Relaxed crystal structures

GdAgZnP2 (P3m1), relaxed in r2SCAN:
{"group": "P3m1", "cell": {"a": 4.102, "c": 6.713}, "sites": [["Gd", "1a", 0, 0, 0], ["Ag", "1b", "1/3", "2/3", 0.3551], ["Zn", "1c", "2/3", "1/3", 0.6112], ["P", "1b", "1/3", "2/3", 0.7402], ["P", "1c", "2/3", "1/3", 0.2278]]}

SrRuZnP2 (P4/nmm), relaxed in r2SCAN:
{"group": "P4/nmm", "origin": 2, "cell": {"a": 3.997, "c": 12.144}, "sites": [["Sr", "2c", 0.25, 0.25, 0.7619], ["Ru", "2a", 0.75, 0.25, 0], ["Zn", "2b", 0.75, 0.25, 0.5], ["P", "2c", 0.25, 0.25, 0.0941], ["P", "2c", 0.25, 0.25, 0.38]]}

SrNiZnP2 (P4/nmm), no spin, relaxed in r2SCAN:
{"group": "P4/nmm", "origin": 2, "cell": {"a": 3.911, "c": 12.036}, "sites": [["Sr", "2c", 0.25, 0.25, 0.7671], ["Ni", "2a", 0.75, 0.25, 0], ["Zn", "2b", 0.75, 0.25, 0.5], ["P", "2c", 0.25, 0.25, 0.0892], ["P", "2c", 0.25, 0.25, 0.3766]]}

Sr2Rh3ZnP4 (C222), relaxed in r2SCAN:
{"group": "C222", "cell": {"a": 5.609, "b": 11.861, "c": 5.601}, "sites": [["Sr", "4k", 0.25, 0.25, 0.7485], ["Zn", "2a", 0, 0, 0], ["Rh", "2b", 0, 0.5, 0], ["Rh", "2c", 0.5, 0, 0.5], ["Rh", "2d", 0, 0, 0.5], ["P", "8l", 0.2548, 0.1098, 0.2547]]}

Pt2ZnP (Pmn21), relaxed in r2SCAN:
{"group": "Pmn2_1", "cell": {"a": 3.456, "b": 5.836, "c": 6.032}, "sites": [["Pt", "2a", 0, 0.7724, 0.2], ["Pt", "2a", 0, 0.2315, 0.3109], ["P", "2a", 0, 0.9108, 0.5744], ["Zn", "2a", 0, 0.4518, 0.9204]]}

Pt2ZnP (P21), no spin, relaxed in r2SCAN:
{"group": "P2_1", "cell": {"a": 3.548, "b": 5.942, "c": 5.888, "beta": 95.79}, "sites": [["Pt", "2a", 0.3247, 0.2, 0.7693], ["Pt", "2a", 0.2029, 0.3119, 0.2263], ["P", "2a", 0.3005, 0.5749, 0.8973], ["Zn", "2a", 0.2277, 0.9121, 0.4554]]}

Ni4ZnP3 (Pm), relaxed in r2SCAN:
{"group": "Pm", "cell": {"a": 5.126, "b": 3.34, "c": 5.675, "beta": 90.54}, "sites": [["Ni", "1a", 0, 0, 0], ["Ni", "1a", 0.4826, 0, 0.9065], ["Ni", "1b", 0.023, 0.5, 0.3641], ["Ni", "1b", 0.4877, 0.5, 0.4756], ["Zn", "1a", 0.8086, 0, 0.6029], ["P", "1a", 0.3071, 0, 0.2724], ["P", "1b", 0.1844, 0.5, 0.7594], ["P", "1b", 0.7039, 0.5, 0.1065]]}

Ni2ZnP (Pmn21), no spin, relaxed in r2SCAN:
{"group": "Pmn2_1", "cell": {"a": 2.95, "b": 5.745, "c": 5.745}, "sites": [["Ni", "2a", 0, 0.8025, 0.205], ["Ni", "2a", 0, 0.2154, 0.33], ["P", "2a", 0, 0.9192, 0.5798], ["Zn", "2a", 0, 0.4603, 0.9466]]}

Ni4ZnGaP2 (Pm), no spin, relaxed in r2SCAN:
{"group": "Pm", "cell": {"a": 5.606, "b": 3.085, "c": 5.681, "beta": 89.69}, "sites": [["Ni", "1a", 0.79, 0, 0.205], ["Ni", "1b", 0.1996, 0.5, 0.6961], ["Ni", "1a", 0.2157, 0, 0.3231], ["Ni", "1b", 0.7767, 0.5, 0.8231], ["P", "1a", 0.9199, 0, 0.5829], ["P", "1b", 0.0756, 0.5, 0.0774], ["Zn", "1a", 0.4519, 0, 0.9344], ["Ga", "1b", 0.5396, 0.5, 0.4367]]}

CoNi3Zn2P2 (Pm), relaxed in r2SCAN:
{"group": "Pm", "cell": {"a": 5.786, "b": 2.908, "c": 5.754, "beta": 89.72}, "sites": [["Ni", "1a", 0.803, 0, 0.205], ["Ni", "1b", 0.2067, 0.5, 0.7068], ["Co", "1a", 0.2191, 0, 0.3276], ["Ni", "1b", 0.7958, 0.5, 0.8276], ["P", "1a", 0.9318, 0, 0.5751], ["P", "1b", 0.0877, 0.5, 0.0811], ["Zn", "1a", 0.4693, 0, 0.9449], ["Zn", "1b", 0.5441, 0.5, 0.4506]]}

Pd2ZnP (Pmn21), relaxed in r2SCAN:
{"group": "Pmn2_1", "cell": {"a": 3.206, "b": 5.788, "c": 6.4}, "sites": [["Pd", "2a", 0, 0.7824, 0.202], ["Pd", "2a", 0, 0.2385, 0.3222], ["P", "2a", 0, 0.9164, 0.5752], ["Zn", "2a", 0, 0.4386, 0.9519]]}

MgNi4ZnP2 (Pm), relaxed in r2SCAN:
{"group": "Pm", "cell": {"a": 5.965, "b": 2.978, "c": 5.7, "beta": 90.42}, "sites": [["Ni", "1a", 0.81, 0, 0.2], ["Ni", "1b", 0.1846, 0.5, 0.7133], ["Ni", "1a", 0.1989, 0, 0.3387], ["Ni", "1b", 0.7868, 0.5, 0.8398], ["P", "1a", 0.9135, 0, 0.5863], ["P", "1b", 0.0831, 0.5, 0.0872], ["Zn", "1a", 0.4616, 0, 0.9519], ["Mg", "1b", 0.5395, 0.5, 0.4479]]}
